Relaxed structures from a DFT study of the reaction MoCl5 → MoCl4* + Cl* (dissociative adsorption) on bare α-Al2O3(0001)

They can include metastable forms and reference structures, such as a clean host or a free molecule. Learned potentials proposed many of the starting structures, and made any amorphous part.

A slab (Al56Cl5MoO84, net moment 1 μB), relaxed in r2SCAN+rVV10 with the first 35 atoms held:
146
Lattice="12.5758 0 0 -6.2879 10.891 0 0 0 25" pbc="T T F"
Al 0.001 0 6
Al 8.085 1.556 6
Al 3.594 3.112 6
Al -0.897 4.668 6
Al 7.187 6.224 6
Al 2.696 7.78 6
Al -1.796 9.335 6
O 11.002 0.59 6.137
O 1.299 1.069 6.137
O 3.871 1.453 6.137
O 6.511 2.146 6.137
O 9.383 2.625 6.137
O -0.621 3.009 6.137
O 2.019 3.702 6.137
O 4.892 4.181 6.137
O 7.464 4.565 6.137
O -2.472 5.258 6.137
O 0.401 5.737 6.137
O 2.972 6.121 6.137
O 5.612 6.814 6.137
O -4.091 7.293 6.137
O -1.519 7.677 6.137
O 1.121 8.369 6.137
O 3.994 8.848 6.137
O 6.565 9.233 6.137
O -3.37 9.925 6.137
O -0.498 10.404 6.137
O 2.074 10.788 6.137
Al 5.39 1.038 7.002
Al 0.899 2.594 7.002
Al 8.984 4.149 7.002
Al 4.492 5.705 7.002
Al 0.001 7.261 7.002
Al -4.49 8.817 7.002
Al 3.594 10.373 7.002
Al 2.697 0.517 7.281
Al 10.782 2.079 7.282
Al 6.286 3.629 7.284
Al 1.791 5.185 7.282
Al -2.691 6.74 7.286
Al 5.395 8.301 7.283
Al 0.893 9.852 7.281
O 4.275 0.061 8.277
O 6.796 0.556 8.275
O 9.59 0.927 8.282
O -0.217 1.613 8.274
O 2.297 2.113 8.274
O 5.094 2.499 8.286
O 7.872 3.179 8.275
O 10.383 3.665 8.29
O 0.619 4.046 8.259
O 3.38 4.729 8.288
O 5.887 5.236 8.284
O 8.701 5.599 8.279
O -1.104 6.29 8.27
O 1.421 6.783 8.297
O 4.197 7.156 8.284
O 6.956 7.824 8.298
O -3.098 8.336 8.276
O -0.282 8.707 8.277
O 2.477 9.416 8.288
O 4.989 9.893 8.292
O -4.781 10.263 8.272
Al 8.078 1.564 9.115
Al 2.697 7.808 9.149
Al 0.011 0.004 9.167
Al 3.578 3.102 9.201
Al -0.881 4.684 9.174
Al 7.21 6.198 9.19
Al -1.794 9.325 9.175
Al 4.479 5.684 9.521
Al 5.356 1.033 9.605
Al 0.926 2.591 9.572
Al 8.991 4.16 9.631
Al -0.018 7.251 9.625
Al -4.48 8.803 9.582
Al 3.587 10.376 9.631
O 6.673 2.047 10.422
O -0.578 3.236 10.413
O 6.559 9.447 10.441
O -0.675 10.301 10.445
O 11.152 0.496 10.486
O 1.085 0.972 10.481
O 3.847 1.677 10.46
O 9.203 2.447 10.464
O 2.187 3.582 10.471
O 4.704 4.13 10.527
O 7.453 4.77 10.452
O -2.272 5.155 10.456
O 0.219 5.623 10.461
O 5.682 6.665 10.547
O 8.267 7.184 10.484
O -1.535 7.888 10.462
O 1.315 8.287 10.457
O 3.78 8.736 10.485
O -3.212 9.811 10.467
O 8.397 0.104 10.569
O 3.039 6.296 10.563
Al 10.861 2.171 11.277
Al 5.428 8.32 11.351
Al 2.686 0.507 11.477
Al 6.305 3.623 11.54
Al 1.736 5.141 11.524
Al -2.684 6.714 11.525
Al 0.872 9.859 11.467
Al 7.941 1.584 11.634
Al 2.56 7.751 11.705
Al -1.792 9.325 11.749
Al 3.579 3.074 11.809
Al -0.954 4.692 11.795
Al 7.24 6.163 11.815
Al 6.219 10.888 11.775
Al 4.467 5.704 12.255
O 10.47 3.48 12.505
O 6.981 0.435 12.611
O -0.519 1.518 12.602
O 2.412 1.984 12.637
O 5.127 2.617 12.602
O 7.76 3.036 12.591
O 0.562 4.2 12.632
O 3.177 4.633 12.603
O 6.038 5.107 12.608
O 8.747 5.716 12.603
O -1.271 6.219 12.649
O 1.492 6.657 12.577
O 6.769 7.736 12.589
O -2.929 8.228 12.625
O -0.253 8.904 12.574
O 5.151 9.738 12.601
O -4.813 10.463 12.614
O -2.186 10.869 12.567
O 4.146 7.402 12.673
Al 0.825 2.546 12.827
Al -4.505 8.807 12.785
O 2.315 9.255 12.855
Al 5.383 0.992 13.093
Al -0.009 7.281 13.164
Al 9.001 4.104 13.259
Al 3.935 8.983 13.481
O 8.822 0.557 14.648
Mo 1.535 10.197 15.05
Cl 5.673 0.461 15.259
Cl 0.375 7.836 15.306
Cl 9.073 4.016 15.382
Cl 3.676 8.859 15.608
Cl 1.427 10.318 17.305
